Relaxed point defects in LuAl3C3 (P63/mmc)

Each is one defect in a periodic cell, named by the atoms that it adds and removes. Nearby atoms may have rearranged, and its site needn't be the most stable one. Unless it was free, the lattice is the bulk crystal's, which may come from another functional.

Mg in place of one Lu atom (Al54C54Lu17Mg, charge -1), relaxed in r2SCAN:
126
Lattice="10.1632 0 0 5.0816 8.8016 0 0 0 17.0421" pbc="T T T"
Lu 6.797 0.001 0.007
Lu 5.078 2.934 0.036
Lu 3.399 5.886 0.009
Lu 6.764 5.888 0.001
C 8.484 4.899 1.466
C 11.844 4.899 1.467
C 10.168 7.806 1.463
C 6.79 1.947 1.611
C 3.376 1.953 1.601
C 10.167 1.972 1.571
C 5.082 4.91 1.601
C 6.792 7.817 1.616
C 13.537 7.818 1.613
Al 5.077 0.911 2.249
Al 1.656 0.97 2.225
Al 8.521 0.967 2.224
Al 3.333 3.945 2.249
Al 6.832 3.948 2.248
Al 5.083 6.889 2.224
Al 10.164 3.956 2.255
Al 8.521 6.82 2.256
Al 11.814 6.821 2.259
Al 3.388 1.957 4.095
Al 6.782 1.957 4.067
Al 5.085 4.9 4.091
Al 6.784 7.825 4.092
Al 13.551 7.825 4.106
C 1.701 0.983 4.247
C 5.088 0.983 4.247
C 8.474 0.983 4.245
Al 10.166 1.961 4.182
C 3.394 3.917 4.248
C 6.779 3.916 4.247
C 5.089 6.853 4.246
C 10.169 3.921 4.255
C 8.479 6.848 4.256
C 11.859 6.849 4.257
Al 8.469 4.891 4.452
Al 11.863 4.892 4.455
Al 10.166 7.828 4.463
Al 1.703 0.975 6.239
Al 8.459 0.976 6.24
Al 5.084 6.847 6.24
Al 5.089 1.044 6.255
Al 3.444 3.887 6.256
Al 6.726 3.884 6.255
Al 10.165 3.866 6.258
Al 8.418 6.877 6.257
Al 11.913 6.878 6.26
C 8.459 4.886 6.878
C 11.871 4.885 6.878
C 10.165 7.841 6.877
C 3.4 1.963 7.029
C 6.769 1.966 7.034
C 10.164 1.952 6.987
C 5.086 4.882 7.029
C 6.773 7.831 7.013
C 13.56 7.831 7.009
Lu 3.374 0.001 8.515
Lu 6.792 0 8.528
Lu 10.162 0.001 8.519
Lu 1.688 2.921 8.51
Lu 8.477 2.919 8.517
Lu 6.768 5.885 8.523
Lu 10.163 5.87 8.485
Lu 13.557 5.884 8.531
Lu 5.084 2.934 8.561
C 1.684 0.974 10.033
C 8.473 0.974 10.033
C 10.159 3.919 10.004
C 8.475 6.838 10.021
C 11.847 6.84 10.017
C 5.079 6.851 10.035
C 5.081 0.962 10.167
C 3.372 3.919 10.164
C 6.787 3.919 10.166
Al 3.333 1.926 10.782
Al 6.826 1.927 10.785
Al 10.162 1.96 10.801
Al 5.08 4.946 10.786
Al 8.523 4.913 10.785
Al 11.796 4.914 10.786
Al 6.772 7.826 10.801
Al 10.16 7.762 10.786
Al 13.55 7.825 10.803
Al 5.078 0.975 12.582
Al 3.383 3.911 12.583
Al 6.775 3.912 12.584
C 3.386 1.955 12.785
C 6.765 1.955 12.787
C 10.157 1.952 12.795
C 5.077 4.881 12.786
C 8.466 4.887 12.794
C 11.851 4.886 12.793
C 6.768 7.82 12.796
C 10.157 7.82 12.795
C 13.544 7.82 12.795
Al 1.694 0.979 12.929
Al 8.462 0.979 12.93
Al 5.077 6.84 12.927
Al 8.461 6.847 12.926
Al 11.857 6.846 12.937
Al 10.16 3.905 12.98
Al 10.16 1.91 14.816
Al 3.432 1.981 14.784
Al 6.726 1.983 14.786
Al 5.08 4.838 14.786
Al 8.408 4.865 14.792
Al 11.918 4.862 14.792
Al 6.741 7.84 14.817
Al 13.577 7.838 14.818
Al 10.159 7.887 14.793
C 1.708 0.986 15.43
C 8.453 0.985 15.435
C 10.164 3.896 15.426
C 5.08 6.831 15.437
C 11.866 6.852 15.446
C 8.454 6.855 15.453
C 5.079 0.995 15.58
C 3.403 3.902 15.576
C 6.758 3.905 15.577
Lu 3.365 0 17.038
Mg 10.161 0.012 17.037
Lu 1.685 2.918 17.032
Lu 8.479 2.919 17.037
Lu 10.166 5.868 17.008
